Relaxed point defects in InGa5S6 (Cm)

Each is one defect in a periodic cell, named by the atoms that it adds and removes. Nearby atoms may have rearranged, and its site needn't be the most stable one. Unless it was free, the lattice is the bulk crystal's, which may come from another functional.

One interstitial Ga atom (Ga21In4S24, charge -1), loosely relaxed in r2SCAN+rVV10:
49
Lattice="-5.2396 -5.4427 7.8353 -5.2396 5.4427 7.8353 -7.3306 -5.4427 -7.8336" pbc="T T T"
In -7.252 -5.456 -6.562
S -8.392 -3.575 -2.394
S -5.294 -1.844 -2.163
Ga -9.701 -5.449 -1.608
Ga -9.438 -1.844 -1.235
Ga -3.234 -1.824 -1.096
Ga -6.513 -3.918 -1.039
In -8.625 -5.456 0.66
Ga -12.536 -7.255 1.204
Ga -12.526 -3.64 1.204
Ga -9.407 -1.83 1.22
Ga -6.162 -3.565 1.335
Ga -3.107 -1.818 1.346
In -6.261 -0.005 1.352
S -11.479 -5.45 2.078
S -8.272 -7.405 2.332
S -8.273 -3.512 2.318
S -11.413 -8.928 2.353
S -11.412 -1.972 2.374
S -8.548 -0.01 2.379
S -2.14 -0.004 2.418
S -5.084 -1.881 2.527
Ga -9.566 -5.435 3.904
S -13.626 -1.873 5.432
S -4.543 0 5.37
S -4.192 -3.621 5.535
S -10.535 -0.003 5.518
S -4.197 3.619 5.518
S -13.654 -5.451 5.572
S -7.428 -1.885 5.567
S -7.419 1.883 5.575
S -7.378 -5.439 5.703
S -10.555 -3.59 5.7
Ga -8.449 0.001 6.507
Ga -11.572 -5.448 6.617
Ga -14.663 -3.601 6.597
Ga -5.325 -1.837 6.595
Ga -5.311 1.836 6.596
Ga -8.478 -3.613 6.747
Ga -11.759 -1.502 6.815
Ga -14.637 -3.631 9.05
In -8.361 -0.004 9.084
Ga -8.357 -3.631 9.193
Ga -11.385 -1.864 9.181
S -7.204 -1.905 10.226
S -7.198 1.898 10.217
S -10.554 0.013 10.291
S -10.336 -3.575 10.376
Ga -10.441 -0.003 14.383

One interstitial Ga atom (Ga21In4S24, charge -3), loosely relaxed in r2SCAN+rVV10:
49
Lattice="-5.2396 -5.4427 7.8353 -5.2396 5.4427 7.8353 -7.3306 -5.4427 -7.8336" pbc="T T T"
In -7.347 -5.565 -6.73
S -8.354 -3.633 -2.321
Ga -3.329 -2.048 -1.48
Ga -9.343 -5.431 -1.277
Ga -9.323 -1.841 -1.168
Ga -6.459 -2.7 -0.96
Ga -3.244 -2.03 1.041
In -6.287 -0.302 1.096
Ga -12.659 -7.358 1.216
Ga -12.666 -3.701 1.16
In -9.422 -5.556 1.293
Ga -9.428 -1.945 1.264
Ga -6.232 -4.034 1.561
S -2.271 -0.198 2.165
S -11.747 -5.506 2.27
S -11.497 -2.01 2.34
S -8.503 -0.111 2.323
S -11.582 -9.09 2.374
S -5.134 -2.143 2.409
S -8.357 -3.625 2.464
S -5.117 1.527 2.541
S -8.539 -7.52 2.575
S -10.496 -6.759 5.215
S -6.882 2.256 5.167
S -4.175 -3.617 5.509
S -7.265 -1.858 5.451
S -3.982 3.674 5.526
S -13.623 -5.375 5.629
S -10.444 -3.215 5.571
S -4.156 -0.024 5.622
S -7.455 -5.373 5.651
S -13.595 -1.897 5.684
S -9.745 1.15 5.655
Ga -11.429 -5.089 6.431
Ga -5.271 -1.839 6.603
Ga -7.672 0.299 6.565
Ga -5.142 1.909 6.569
Ga -14.74 -3.641 6.698
Ga -8.389 -3.492 6.653
Ga -11.707 -1.961 7.093
Ga -10.739 0.169 7.418
Ga -14.765 -3.728 9.147
Ga -8.456 -3.723 9.092
In -8.643 -0.199 9.09
Ga -11.623 -2.193 9.525
S -7.339 1.81 10.12
S -7.308 -2.043 10.224
S -10.745 -0.408 10.761
Ga -10.508 -0.016 14.208

One interstitial Ga atom (Ga21In4S24, charge -2, atomic moments summing to 0.5 μB), relaxed in r2SCAN+rVV10:
49
Lattice="-5.2396 -5.4427 7.8353 -5.2396 5.4427 7.8353 -7.3306 -5.4427 -7.8336" pbc="T T T"
In -7.329 -5.529 -6.63
S -8.368 -3.624 -2.261
S -5.227 -1.667 -2.342
Ga -9.364 -5.462 -1.279
Ga -9.417 -1.826 -1.168
Ga -3.18 -1.822 -1.244
Ga -6.762 -2.552 -0.695
In -6.258 -0.188 1.139
Ga -12.619 -7.299 1.249
Ga -3.156 -1.898 1.21
In -9.397 -5.565 1.298
Ga -12.553 -3.677 1.256
Ga -9.417 -1.917 1.263
Ga -6.193 -3.889 1.413
S -8.466 -0.089 2.3
S -2.216 -0.086 2.343
S -11.553 -9.02 2.39
S -11.679 -5.499 2.375
S -8.307 -3.617 2.412
S -5.109 -2.078 2.42
S -11.467 -1.981 2.414
S -8.459 -7.483 2.621
S -5.107 1.63 2.596
S -9.998 0.465 5.029
S -7.177 -1.966 5.445
S -7.08 2.035 5.484
S -4.11 3.645 5.521
S -13.611 -5.405 5.639
S -7.408 -5.398 5.586
S -4.144 -3.639 5.566
S -10.426 -3.308 5.557
S -13.592 -1.904 5.647
S -4.173 -0.023 5.608
Ga -8.127 0.06 6.204
Ga -11.394 -5.197 6.448
Ga -5.207 -1.845 6.645
Ga -14.684 -3.644 6.724
Ga -8.387 -3.555 6.667
Ga -5.12 1.863 6.656
Ga -11.693 -1.957 7.053
Ga -10.909 0.32 7.057
In -8.546 -0.046 8.822
Ga -8.436 -3.69 9.137
Ga -14.72 -3.68 9.181
Ga -11.605 -2.156 9.46
S -7.34 -1.914 10.129
S -7.3 1.808 10.091
S -10.618 -0.273 10.465
Ga -10.494 -0.016 14.3

One interstitial S atom (Ga20In4S25, charge +2), relaxed in r2SCAN+rVV10:
49
Lattice="-5.2396 -5.4427 7.8353 -5.2396 5.4427 7.8353 -7.3306 -5.4427 -7.8336" pbc="T T T"
In -7.263 -5.452 -6.585
Ga -9.483 -5.478 -2.889
S -8.497 -3.431 -2.813
S -5.214 -1.877 -2.269
Ga -6.408 -3.791 -1.927
Ga -9.43 -1.914 -1.153
Ga -3.143 -1.881 -1.142
S -7.283 -4.372 0.1
Ga -12.532 -7.31 1.221
Ga -12.58 -3.611 1.236
Ga -3.138 -1.928 1.325
In -6.268 -0.028 1.276
Ga -9.379 -1.874 1.355
In -9.23 -5.31 1.756
Ga -6.356 -3.729 2.063
S -11.606 -5.453 2.261
S -11.418 -8.96 2.404
S -11.46 -1.953 2.391
S -8.516 0.016 2.359
S -5.125 -1.908 2.515
S -2.198 -0.06 2.473
S -8.427 -3.348 2.976
S -10.438 -0.168 5.286
S -4.188 -3.654 5.502
S -13.55 -1.902 5.526
S -4.347 -0.033 5.503
S -7.324 1.836 5.532
S -13.677 -5.505 5.612
S -7.403 -5.492 5.61
S -10.489 -3.66 5.636
S -4.174 3.585 5.58
S -7.33 -1.864 5.659
Ga -8.427 0.025 6.47
Ga -11.566 -5.492 6.557
Ga -14.714 -3.656 6.617
Ga -5.21 -1.897 6.636
Ga -5.256 1.829 6.633
Ga -8.411 -3.678 6.706
Ga -11.47 -1.764 6.675
Ga -14.671 -3.637 9.056
Ga -11.411 -1.772 9.142
In -8.455 0.036 9.054
Ga -8.396 -3.62 9.16
S -7.246 -1.879 10.127
S -13.474 -1.985 10.192
S -10.392 -3.553 10.274
S -7.232 1.866 10.263
S -10.486 -0.144 10.548
Ga -10.496 -0.025 14.339

One interstitial S atom (Ga20In4S25, charge +4), loosely relaxed in r2SCAN+rVV10:
49
Lattice="-5.2396 -5.4427 7.8353 -5.2396 5.4427 7.8353 -7.3306 -5.4427 -7.8336" pbc="T T T"
In -7.384 -5.399 -6.524
S -8.4 -3.612 -2.253
S -5.265 -1.762 -1.876
Ga -9.385 -5.503 -1.37
Ga -6.372 -3.73 -1.182
Ga -9.399 -1.801 -1.164
Ga -3.005 -1.783 -1.165
In -9.281 -5.568 1.242
Ga -6.335 -3.679 1.245
Ga -12.59 -7.291 1.344
Ga -9.343 -1.798 1.333
Ga -3.082 -1.78 1.253
Ga -12.654 -3.647 1.358
In -6.472 0.142 1.399
S -5.231 -1.85 2.136
S -8.325 -3.567 2.399
S -2.274 0.035 2.427
S -11.507 -8.96 2.54
S -11.563 -5.45 2.464
S -11.437 -1.932 2.459
S -8.494 -0.199 2.801
S -8.486 -7.207 3.053
Ga -11.523 -5.526 4.867
Ga -11.474 -1.762 4.857
S -13.756 -1.694 5.024
S -13.798 -5.617 5.141
S -10.41 0.16 5.361
S -7.224 -1.862 5.544
S -7.28 -5.412 5.58
S -4.207 -0.001 5.628
S -7.24 1.826 5.601
S -4.158 3.581 5.637
S -4.092 -3.594 5.686
S -10.579 -3.635 5.78
Ga -14.407 -3.638 6.05
Ga -8.344 -0.048 6.463
Ga -8.29 -3.607 6.627
Ga -5.187 -1.787 6.724
Ga -5.198 1.797 6.721
S -13.211 -3.499 8.009
In -8.388 -0.061 9.034
Ga -8.342 -3.605 9.081
Ga -14.558 -3.666 9.877
Ga -11.606 -1.813 10.212
S -7.338 1.892 10.247
S -7.277 -1.938 10.262
S -10.326 -3.603 10.387
S -10.536 0.108 10.36
Ga -10.41 -0.011 14.415

One interstitial S atom (Ga20In4S25, charge -2), relaxed in r2SCAN+rVV10:
49
Lattice="-5.2396 -5.4427 7.8353 -5.2396 5.4427 7.8353 -7.3306 -5.4427 -7.8336" pbc="T T T"
In -7.353 -5.527 -6.739
S -8.326 -3.635 -2.328
Ga -9.367 -5.489 -1.403
Ga -6.199 -3.488 -1.274
Ga -9.476 -1.873 -1.279
Ga -3.825 -0.783 -0.915
In -6.061 -0.046 0.983
In -9.357 -5.507 1.149
Ga -12.539 -7.327 1.164
Ga -12.603 -3.728 1.156
Ga -6.208 -3.575 1.188
Ga -9.394 -1.84 1.159
Ga -3.075 -2.008 1.908
S -11.405 -9.051 2.231
S -11.447 -1.995 2.235
S -8.431 -0.059 2.23
S -11.581 -5.524 2.267
S -8.282 -3.552 2.267
S -2.145 0.017 2.437
S -5.265 -1.917 2.529
S -7.082 1.507 5.047
S -10.637 -7.163 5.303
S -7.381 -5.397 5.314
S -13.877 -5.48 5.381
S -7.272 -1.895 5.366
S -4.194 -3.65 5.499
S -10.461 -3.568 5.469
S -13.554 -1.87 5.462
S -4.121 -0.091 5.495
S -10.45 0.068 5.539
S -4.219 3.521 5.487
Ga -11.759 -5.404 6.291
Ga -8.203 0.034 6.298
Ga -8.315 -3.621 6.5
Ga -11.477 -1.779 6.547
Ga -5.261 -1.849 6.538
Ga -5.373 1.702 6.488
Ga -14.688 -3.65 6.555
S -8.123 2.788 7.655
Ga -8.305 -3.695 8.945
In -8.214 -0.027 8.911
Ga -14.592 -3.699 8.999
Ga -11.469 -1.815 8.982
S -10.331 -3.528 10.035
S -10.499 0.009 10.037
S -13.48 -1.988 10.125
S -7.19 -2.016 10.154
S -7.075 1.658 10.51
Ga -10.596 -0.076 14.194

One interstitial S atom (Ga20In4S25, charge -4), loosely relaxed in r2SCAN+rVV10:
49
Lattice="-5.2396 -5.4427 7.8353 -5.2396 5.4427 7.8353 -7.3306 -5.4427 -7.8336" pbc="T T T"
In -7.316 -5.484 -6.726
S -8.097 -4.121 -2.923
S -5.299 -1.729 -2.357
Ga -9.473 -5.213 -1.534
Ga -6.75 -3.289 -1.289
Ga -3.245 -1.808 -1.269
Ga -8.531 -1.629 -0.672
S -10.298 -3.068 -0.565
In -9.411 -5.339 1.059
Ga -6.397 -3.636 1.115
Ga -12.655 -3.516 1.118
In -6.488 0.002 1.147
Ga -12.611 -7.197 1.199
Ga -3.237 -1.808 1.171
Ga -9.465 -1.568 1.548
S -11.482 -8.933 2.247
S -11.694 -5.358 2.231
S -5.274 -1.898 2.243
S -2.286 0.028 2.21
S -8.338 -7.269 2.41
S -8.338 -3.487 2.434
S -11.61 -1.874 2.49
S -8.429 0.228 2.74
S -13.729 -5.393 5.491
S -10.508 -3.462 5.495
S -13.694 -1.922 5.53
S -7.34 -1.819 5.518
S -4.351 -0.022 5.452
S -7.497 1.836 5.513
S -7.531 -5.333 5.585
S -4.188 -3.6 5.613
S -10.53 -0.009 5.556
Ga -11.583 -5.305 6.385
Ga -8.484 0 6.458
Ga -5.242 1.995 6.458
Ga -8.485 -3.52 6.622
Ga -5.275 -1.781 6.596
Ga -11.649 -1.705 6.591
Ga -14.645 -3.654 6.695
In -8.415 0.037 9.024
Ga -8.451 -3.554 9.05
Ga -11.596 -1.767 9.064
Ga -14.593 -3.61 9.174
S -10.472 -3.51 10.119
S -7.29 -1.895 10.194
S -10.646 0.044 10.153
S -7.378 1.98 10.198
S -10.075 -1.741 12.822
Ga -10.547 -0.081 14.189

One interstitial S atom (Ga20In4S25, charge +1, atomic moments summing to 0.6 μB), loosely relaxed in r2SCAN+rVV10:
49
Lattice="-5.2396 -5.4427 7.8353 -5.2396 5.4427 7.8353 -7.3306 -5.4427 -7.8336" pbc="T T T"
In -7.288 -5.469 -6.546
Ga -9.486 -5.475 -2.812
S -8.471 -3.447 -2.803
S -5.134 -1.794 -2.404
Ga -6.286 -3.72 -2.035
Ga -9.386 -1.945 -1.112
Ga -3.147 -1.865 -1.146
S -6.998 -4.197 0.021
In -9.385 -5.284 1.113
Ga -12.544 -7.243 1.309
Ga -12.579 -3.697 1.32
Ga -3.19 -1.922 1.34
In -6.273 -0.079 1.254
Ga -9.377 -1.925 1.394
Ga -6.375 -3.734 2.116
S -8.328 -7.299 2.27
S -11.426 -8.972 2.406
S -11.638 -5.468 2.425
S -11.476 -1.97 2.406
S -8.5 -0.002 2.363
S -2.227 -0.065 2.493
S -5.144 -1.902 2.586
S -8.51 -3.523 2.847
S -10.396 -0.18 5.227
S -13.536 -1.895 5.547
S -4.377 -0.037 5.476
S -13.668 -5.516 5.626
S -7.375 -5.492 5.615
S -4.181 -3.651 5.567
S -7.304 1.833 5.575
S -4.16 3.565 5.644
S -10.482 -3.625 5.665
S -7.305 -1.887 5.666
Ga -11.533 -5.497 6.524
Ga -8.423 0.002 6.464
Ga -14.69 -3.668 6.655
Ga -8.4 -3.69 6.712
Ga -5.2 -1.876 6.705
Ga -11.456 -1.693 6.707
Ga -5.229 1.795 6.705
Ga -14.645 -3.62 9.092
In -8.511 0.018 9.057
Ga -8.418 -3.632 9.168
Ga -11.474 -1.763 9.174
S -7.294 -1.889 10.148
S -10.441 -3.567 10.247
S -7.287 1.86 10.256
S -10.504 -0.162 10.585
Ga -10.492 -0.035 14.38

One interstitial S atom (Ga20In4S25, charge +3, atomic moments summing to 0.6 μB), relaxed in r2SCAN+rVV10:
49
Lattice="-5.2396 -5.4427 7.8353 -5.2396 5.4427 7.8353 -7.3306 -5.4427 -7.8336" pbc="T T T"
In -7.374 -5.403 -6.519
S -8.371 -3.576 -2.229
S -5.208 -1.857 -2.042
Ga -9.378 -5.47 -1.376
Ga -6.345 -3.728 -1.134
Ga -9.382 -1.782 -1.119
Ga -3.027 -1.784 -1.11
In -6.468 0.092 0.883
In -9.242 -5.623 1.228
Ga -6.273 -3.66 1.313
Ga -3.149 -1.805 1.314
Ga -12.578 -7.317 1.369
Ga -12.621 -3.656 1.377
Ga -9.289 -1.781 1.366
S -5.236 -1.853 2.232
S -8.311 -3.592 2.395
S -2.266 0.03 2.417
S -11.545 -5.466 2.481
S -11.407 -1.93 2.465
S -11.513 -8.983 2.585
S -8.348 -0.17 2.701
S -8.452 -7.212 3.095
Ga -11.525 -5.529 4.911
Ga -11.481 -1.764 4.863
S -13.763 -1.644 4.972
S -13.794 -5.581 5.195
S -10.399 0.149 5.366
S -7.295 -5.417 5.619
S -4.151 -3.591 5.615
S -7.233 -1.863 5.561
S -4.213 0.003 5.638
S -7.238 1.833 5.642
S -4.144 3.579 5.653
S -10.608 -3.631 5.832
Ga -14.475 -3.57 6.028
Ga -8.343 -0.05 6.479
Ga -8.295 -3.603 6.668
Ga -5.186 -1.799 6.733
Ga -5.19 1.801 6.743
S -13.477 -3.181 7.989
Ga -8.386 -3.611 9.113
In -8.391 -0.074 9.052
Ga -14.551 -3.678 9.921
Ga -11.589 -1.874 10.205
S -10.409 -3.708 10.266
S -7.28 -1.951 10.275
S -7.313 1.874 10.254
S -10.524 0.056 10.39
Ga -10.409 -0.009 14.416

One interstitial S atom (Ga20In4S25, charge -1, atomic moments summing to 0.6 μB), relaxed in r2SCAN+rVV10:
49
Lattice="-5.2396 -5.4427 7.8353 -5.2396 5.4427 7.8353 -7.3306 -5.4427 -7.8336" pbc="T T T"
In -7.391 -5.522 -6.734
S -8.328 -3.632 -2.337
Ga -9.379 -5.487 -1.409
Ga -3.64 -0.967 -1.365
Ga -6.217 -3.553 -1.28
Ga -9.457 -1.867 -1.28
In -6.224 -0.054 1.122
Ga -12.536 -7.321 1.165
In -9.387 -5.495 1.152
Ga -12.622 -3.733 1.158
Ga -6.231 -3.593 1.189
Ga -9.433 -1.854 1.153
Ga -3.079 -1.939 1.966
S -11.433 -9.051 2.245
S -11.479 -1.993 2.229
S -8.258 -7.416 2.299
S -11.606 -5.519 2.286
S -8.298 -3.542 2.268
S -8.499 -0.054 2.256
S -5.279 -1.929 2.531
S -2.149 0.06 2.502
S -7.104 1.526 5.073
S -10.652 -7.233 5.23
S -7.295 -5.319 5.183
S -7.286 -1.913 5.446
S -13.731 -5.467 5.478
S -4.153 -3.659 5.48
S -10.461 -3.582 5.459
S -13.555 -1.867 5.46
S -4.13 -0.099 5.475
S -10.454 0.036 5.519
S -4.194 3.525 5.475
Ga -8.219 0.041 6.313
Ga -11.592 -5.429 6.368
Ga -8.346 -3.666 6.522
Ga -5.225 -1.863 6.544
Ga -11.488 -1.787 6.549
Ga -5.355 1.699 6.484
Ga -14.663 -3.639 6.567
S -8.005 2.926 7.7
In -8.253 0.015 8.917
Ga -14.63 -3.667 9.011
Ga -8.328 -3.703 8.987
Ga -11.487 -1.816 8.989
S -10.36 -3.54 10.059
S -7.226 -1.994 10.106
S -10.523 0.005 10.05
S -7.116 1.68 10.512
Ga -10.544 -0.07 14.186

One interstitial S atom (Ga20In4S25, charge -3, atomic moments summing to 0.5 μB), loosely relaxed in r2SCAN+rVV10:
49
Lattice="-5.2396 -5.4427 7.8353 -5.2396 5.4427 7.8353 -7.3306 -5.4427 -7.8336" pbc="T T T"
In -7.518 -5.717 -6.823
S -8.232 -3.651 -2.521
S -5.203 -1.801 -2.363
Ga -9.426 -5.278 -1.442
Ga -6.25 -3.632 -1.309
Ga -3.131 -1.769 -1.207
Ga -8.219 -1.758 -0.914
S -10.296 -1.954 -0.149
In -6.477 -0.131 0.976
In -9.513 -5.316 1.12
Ga -6.403 -3.574 1.142
Ga -12.633 -7.268 1.166
Ga -12.746 -3.437 1.184
Ga -3.21 -1.777 1.214
Ga -9.678 -1.827 1.961
S -11.592 -9.064 2.186
S -8.459 -7.363 2.203
S -11.75 -5.392 2.219
S -5.294 -1.901 2.286
S -2.368 0.056 2.345
S -8.324 -3.586 2.523
S -8.538 0.09 2.453
S -11.791 -1.933 2.782
S -13.563 -5.327 5.342
S -4.168 -3.516 5.416
S -10.399 -3.394 5.391
S -10.491 -0.047 5.449
S -7.542 -5.352 5.495
S -7.291 -1.793 5.522
S -4.245 0.083 5.525
S -7.457 1.835 5.523
S -13.684 -1.8 5.571
Ga -11.437 -5.262 6.282
Ga -14.694 -3.694 6.535
Ga -8.427 0.004 6.468
Ga -8.423 -3.548 6.61
Ga -11.578 -1.763 6.574
Ga -5.194 -1.765 6.562
Ga -5.31 2.043 6.554
Ga -14.789 -3.693 8.986
Ga -11.619 -1.827 9.023
In -8.502 0.006 9.036
Ga -8.512 -3.608 9.056
S -10.566 -3.562 10.084
S -7.333 -1.915 10.14
S -10.744 0.005 10.137
S -7.443 1.925 10.205
S -9.921 -1.796 12.927
Ga -10.542 -0.012 14.123

In in place of one Ga atom (Ga19In5S24, charge -2), relaxed in r2SCAN+rVV10:
48
Lattice="-5.2396 -5.4427 7.8353 -5.2396 5.4427 7.8353 -7.3306 -5.4427 -7.8336" pbc="T T T"
In -7.535 -5.642 -6.786
S -8.277 -3.603 -2.238
S -5.111 -1.848 -2.242
Ga -9.369 -5.454 -1.351
Ga -9.389 -1.818 -1.199
Ga -6.177 -3.532 -1.129
In -2.392 -1.769 -0.835
Ga -12.555 -7.29 1.23
In -9.494 -5.463 1.217
Ga -12.67 -3.577 1.2
Ga -9.464 -1.815 1.243
Ga -6.316 -3.587 1.347
In -6.293 -0.068 1.28
Ga -3.389 -1.78 1.548
S -11.533 -9.042 2.297
S -11.484 -1.938 2.332
S -8.35 -7.388 2.363
S -11.705 -5.46 2.351
S -8.398 -3.542 2.374
S -8.57 0.002 2.364
S -2.228 0.043 2.549
S -5.416 -1.938 2.714
S -7.221 -5.238 5.36
S -4.009 -3.455 5.41
S -7.177 1.678 5.372
S -4.126 -0.039 5.497
S -4.112 3.611 5.531
S -13.587 -5.445 5.587
S -10.406 -3.626 5.635
S -13.483 -1.836 5.568
S -7.306 -1.836 5.623
S -10.467 0.019 5.64
Ga -11.428 -5.537 6.528
Ga -8.297 0.054 6.503
Ga -14.61 -3.607 6.632
Ga -5.164 -1.799 6.606
Ga -5.193 1.815 6.599
Ga -8.291 -3.675 6.667
Ga -11.451 -1.815 6.697
Ga -8.358 -3.685 9.135
Ga -14.74 -3.648 9.082
Ga -11.538 -1.827 9.129
In -8.366 0.071 9.076
S -10.411 -3.533 10.212
S -7.269 -1.913 10.157
S -10.607 -0.005 10.217
S -7.271 1.92 10.332
Ga -10.354 0.147 14.205

In in place of one Ga atom (Ga19In5S24, charge -4), relaxed in r2SCAN+rVV10:
48
Lattice="-5.2396 -5.4427 7.8353 -5.2396 5.4427 7.8353 -7.3306 -5.4427 -7.8336" pbc="T T T"
In -7.629 -5.72 -6.842
S -5.042 -1.742 -2.212
S -8.208 -3.556 -2.129
Ga -9.325 -5.417 -1.305
Ga -9.318 -1.76 -1.119
Ga -6.075 -3.393 -1.014
In -2.594 -1.713 -0.883
In -6.489 -0.575 1.104
Ga -12.571 -7.32 1.228
Ga -12.678 -3.624 1.232
In -9.462 -5.482 1.254
Ga -9.448 -1.787 1.308
Ga -6.276 -3.49 1.418
Ga -3.503 -1.835 1.602
S -11.56 -9.066 2.27
S -8.31 -7.419 2.332
S -11.543 -1.942 2.334
S -11.704 -5.491 2.361
S -8.399 -3.558 2.4
S -8.623 0.003 2.504
S -2.274 0.029 2.51
S -5.31 -2.12 3.011
S -7.192 -5.184 5.277
S -10.252 -3.318 5.298
S -7.176 1.719 5.376
S -3.964 -3.451 5.502
S -13.628 -5.437 5.55
S -13.482 -1.822 5.611
S -7.235 -1.772 5.645
S -4.095 0.029 5.558
S -10.46 0.089 5.606
S -4.1 3.614 5.557
Ga -11.332 -5.204 6.496
Ga -8.321 0.088 6.48
Ga -8.317 -3.626 6.557
Ga -11.364 -1.783 6.626
Ga -5.119 -1.758 6.629
Ga -5.229 1.875 6.628
Ga -14.552 -3.645 6.69
Ga -8.47 -3.752 9.045
Ga -14.717 -3.707 9.132
Ga -11.481 -1.949 9.069
In -8.431 0.056 9.056
S -10.494 -3.735 10.093
S -7.326 -1.97 10.07
S -10.624 -0.115 10.211
S -7.284 1.87 10.321
Ga -10.372 0.151 14.184

In in place of one Ga atom (Ga19In5S24, charge -3, atomic moments summing to 0.5 μB), loosely relaxed in r2SCAN+rVV10:
48
Lattice="-5.2396 -5.4427 7.8353 -5.2396 5.4427 7.8353 -7.3306 -5.4427 -7.8336" pbc="T T T"
In -7.581 -5.712 -6.817
S -8.243 -3.585 -2.198
S -5.077 -1.814 -2.241
Ga -9.348 -5.434 -1.337
Ga -6.145 -3.458 -1.064
Ga -9.319 -1.799 -1.141
In -2.49 -1.742 -0.868
Ga -12.571 -7.307 1.222
In -9.479 -5.463 1.233
Ga -12.652 -3.599 1.236
In -6.399 -0.279 1.206
Ga -9.436 -1.812 1.281
Ga -6.321 -3.508 1.377
Ga -3.413 -1.831 1.568
S -11.559 -9.058 2.276
S -8.343 -7.401 2.347
S -11.704 -5.486 2.36
S -8.403 -3.557 2.42
S -11.499 -1.94 2.362
S -8.602 0.016 2.432
S -2.259 0.029 2.53
S -5.366 -1.965 2.829
S -7.199 -5.217 5.323
S -3.986 -3.437 5.423
S -7.171 1.699 5.395
S -10.358 -3.516 5.512
S -4.118 0.004 5.533
S -4.081 3.612 5.539
S -13.584 -5.436 5.579
S -13.485 -1.826 5.575
S -7.279 -1.812 5.625
S -10.462 0.044 5.614
Ga -11.388 -5.446 6.498
Ga -8.314 0.062 6.493
Ga -8.297 -3.658 6.618
Ga -14.588 -3.611 6.644
Ga -5.142 -1.78 6.606
Ga -5.191 1.865 6.628
Ga -11.416 -1.788 6.658
Ga -14.746 -3.669 9.096
Ga -8.411 -3.72 9.094
Ga -11.526 -1.868 9.098
In -8.403 0.062 9.069
S -10.465 -3.626 10.14
S -7.302 -1.944 10.12
S -10.63 -0.033 10.207
S -7.269 1.885 10.339
Ga -10.336 0.147 14.191

In in place of one S atom (Ga20In5S23, charge +1), relaxed in r2SCAN+rVV10:
48
Lattice="-5.2396 -5.4427 7.8353 -5.2396 5.4427 7.8353 -7.3306 -5.4427 -7.8336" pbc="T T T"
In -7.398 -5.443 -6.623
S -5.215 -1.864 -2.353
S -8.35 -3.629 -2.344
Ga -9.405 -5.441 -1.336
Ga -9.473 -1.81 -1.326
Ga -6.302 -3.625 -1.222
Ga -3.212 -1.707 -1.136
In -6.289 -0.049 0.952
Ga -9.437 -1.418 1.101
Ga -6.327 -3.62 1.238
Ga -12.512 -7.265 1.33
In -9.4 -5.431 1.265
Ga -12.487 -3.58 1.338
Ga -3.141 -1.766 1.316
S -8.368 -3.272 2.243
S -11.398 -9.031 2.334
S -5.213 -1.898 2.334
S -11.613 -5.428 2.438
S -11.383 -1.823 2.367
S -2.239 0.011 2.457
In -7.601 0.113 3.662
S -13.746 -5.444 5.303
S -7.428 -5.443 5.491
S -10.467 -3.597 5.511
S -4.264 -3.588 5.479
S -13.594 -1.81 5.475
S -4.257 3.591 5.46
S -10.441 0.001 5.564
S -4.239 0.003 5.581
S -7.353 -1.809 5.755
S -7.346 1.821 5.839
Ga -11.652 -5.46 6.189
Ga -14.708 -3.626 6.491
Ga -11.55 -1.813 6.603
Ga -8.43 -3.705 6.678
Ga -5.186 -1.816 6.715
Ga -5.149 1.838 6.726
Ga -8.478 -0.019 6.818
Ga -14.696 -3.982 8.912
Ga -8.363 -3.655 9.132
Ga -11.573 -1.836 9.055
In -8.446 -0.002 9.358
S -10.47 -3.585 10.113
S -13.612 -2.168 10.068
S -7.235 1.982 10.248
S -7.242 -1.976 10.271
S -10.778 -0.015 10.274
Ga -10.532 -0.005 14.29

In in place of one S atom (Ga20In5S23, charge +3), relaxed in r2SCAN+rVV10:
48
Lattice="-5.2396 -5.4427 7.8353 -5.2396 5.4427 7.8353 -7.3306 -5.4427 -7.8336" pbc="T T T"
In -7.337 -5.439 -6.659
S -8.32 -3.628 -2.333
S -5.226 -1.833 -2.305
Ga -9.421 -1.8 -1.413
Ga -9.419 -5.436 -1.345
Ga -6.29 -3.58 -1.176
Ga -3.166 -1.782 -1.174
Ga -9.465 -1.956 1.055
In -6.283 -0.011 1.127
In -9.433 -5.428 1.248
Ga -12.583 -7.242 1.276
Ga -12.585 -3.633 1.271
Ga -6.255 -3.629 1.291
Ga -3.121 -1.788 1.299
S -11.379 -8.991 2.342
S -11.362 -1.884 2.326
S -8.319 -7.437 2.355
S -11.652 -5.434 2.39
S -8.314 -3.437 2.368
S -5.192 -1.885 2.382
S -2.19 0.004 2.401
In -8.551 0.027 3.579
S -13.68 -5.439 5.361
S -7.405 -5.444 5.513
S -4.213 -3.592 5.465
S -13.567 -1.808 5.497
S -4.214 -0.001 5.532
S -4.203 3.584 5.476
S -10.466 -3.608 5.556
S -7.366 -1.763 5.62
S -10.404 0.003 5.638
S -7.374 1.763 5.616
Ga -11.603 -5.446 6.339
Ga -14.674 -3.633 6.414
Ga -5.202 -1.805 6.631
Ga -5.211 1.803 6.626
Ga -8.391 -3.651 6.662
Ga -11.538 -1.847 6.651
Ga -8.353 -0.001 6.823
Ga -14.743 -3.449 8.877
Ga -8.356 -3.645 9.134
Ga -11.499 -1.799 9.116
In -8.369 0.006 9.37
S -10.443 -3.554 10.192
S -7.224 -1.987 10.302
S -10.674 0.002 10.31
S -7.222 1.998 10.303
Ga -10.507 -0.002 14.27
